Relaxed surfaces of ZnLi4S6In4Se4Cd (P21/m)

Miller indices refer to the conventional cell with roughly a = 7.1 Å, b = 4.1 Å, c = 33.0 Å, beta = 90.3°. A slab's termination, or an adsorbate's site, needn't be the most stable one. Unless it was free, the lattice is the bulk crystal's, which may come from another functional.

A (001) slab (2 Cd, 8 In, 8 Li, 12 S, 8 Se and 2 Zn atoms), relaxed in r2SCAN+rVV10:
40
Lattice="4.0577 0 0 0 7.1414 0 0 0 44.367" pbc="T T F"
S 3.043 4.321 7.16
S 1.014 0.672 7.255
Cd 1.014 3.123 8.012
In 3.043 6.591 8.059
Se 1.014 3.001 10.743
Se 3.043 6.748 10.681
Li 1.014 0.635 11.594
In 3.043 4.376 11.603
Se 1.014 0.717 14.084
S 3.043 4.242 14.085
Li 1.014 3.161 14.818
In 3.043 6.549 14.989
Se 1.014 2.919 17.345
S 3.043 6.589 17.462
In 3.043 4.242 18.236
Li 1.014 0.519 18.292
S 1.014 0.507 20.731
S 3.043 4.242 20.692
Li 1.014 2.961 21.063
Zn 3.043 6.503 21.189
Zn 1.014 0.638 23.178
Li 3.043 4.18 23.304
S 3.043 6.634 23.636
S 1.014 2.9 23.675
In 1.014 2.899 26.131
Li 3.043 6.622 26.075
S 1.014 0.553 26.905
Se 3.043 4.223 27.022
In 1.014 0.592 29.378
Li 3.043 3.98 29.549
S 1.014 2.899 30.282
Se 3.043 6.425 30.283
In 1.014 2.765 32.764
Li 3.043 6.506 32.773
Se 3.043 4.14 33.624
Se 1.014 0.393 33.686
In 1.014 0.551 36.308
Cd 3.043 4.019 36.355
S 3.043 6.469 37.112
S 1.014 2.82 37.207

A (001) slab (4 Cd, 16 In, 16 Li, 24 S, 16 Se and 4 Zn atoms), relaxed in r2SCAN+rVV10 with the first 42 atoms held:
80
Lattice="4.0577 0 0 0 7.1414 0 0 0 77.109" pbc="T T F"
Zn 3.043 6.505 21.189
Zn 1.014 0.636 23.178
Li 3.043 4.179 23.302
S 3.043 6.634 23.638
S 1.014 2.898 23.674
In 1.014 2.9 26.131
Li 3.043 6.624 26.076
S 1.014 0.555 26.908
Se 3.043 4.223 27.02
In 1.014 0.593 29.381
Li 3.043 3.977 29.544
S 1.014 2.901 30.285
Se 3.043 6.42 30.277
In 1.014 2.766 32.768
Li 3.043 6.469 32.766
Se 1.014 0.377 33.65
Se 3.043 4.119 33.659
In 1.014 0.518 36.262
Cd 3.043 4.01 36.42
S 3.043 6.465 37.075
S 1.014 2.774 37.177
S 3.043 4.108 39.932
S 1.014 0.417 40.034
Cd 1.014 2.872 40.689
In 3.043 6.364 40.847
Se 1.014 2.763 43.451
Se 3.043 6.505 43.459
Li 1.014 0.413 44.343
In 3.043 4.116 44.341
Se 1.014 0.462 46.832
S 3.043 3.981 46.824
Li 1.014 2.905 47.565
In 3.043 6.289 47.728
Se 1.014 2.659 50.089
S 3.043 6.327 50.201
Li 1.014 0.258 51.033
In 3.043 3.982 50.978
S 3.043 3.984 53.435
S 1.014 0.248 53.471
Li 1.014 2.703 53.807
Zn 3.043 6.246 53.931
Zn 1.014 0.377 55.92
S 3.043 4.321 7.16
S 1.014 0.672 7.255
Cd 1.014 3.123 8.012
In 3.043 6.591 8.059
Se 1.014 3.001 10.743
Se 3.043 6.748 10.681
Li 1.014 0.635 11.594
In 3.043 4.376 11.603
Se 1.014 0.717 14.084
S 3.043 4.242 14.085
Li 1.014 3.161 14.818
In 3.043 6.549 14.989
Se 1.014 2.919 17.345
S 3.043 6.589 17.462
In 3.043 4.242 18.236
Li 1.014 0.519 18.292
S 1.014 0.507 20.731
S 3.043 4.242 20.692
Li 1.014 2.961 21.063
Li 3.043 3.921 56.046
S 1.014 2.64 56.417
S 3.043 6.375 56.378
Li 3.043 6.363 58.817
In 1.014 2.64 58.874
S 1.014 0.293 59.647
Se 3.043 3.963 59.764
In 1.014 0.332 62.12
Li 3.043 3.721 62.291
S 1.014 2.64 63.024
Se 3.043 6.165 63.025
In 1.014 2.505 65.507
Li 3.043 6.247 65.515
Se 1.014 0.134 66.428
Se 3.043 3.881 66.366
In 1.014 0.291 69.05
Cd 3.043 3.759 69.097
S 1.014 2.561 69.949
S 3.043 6.21 69.854
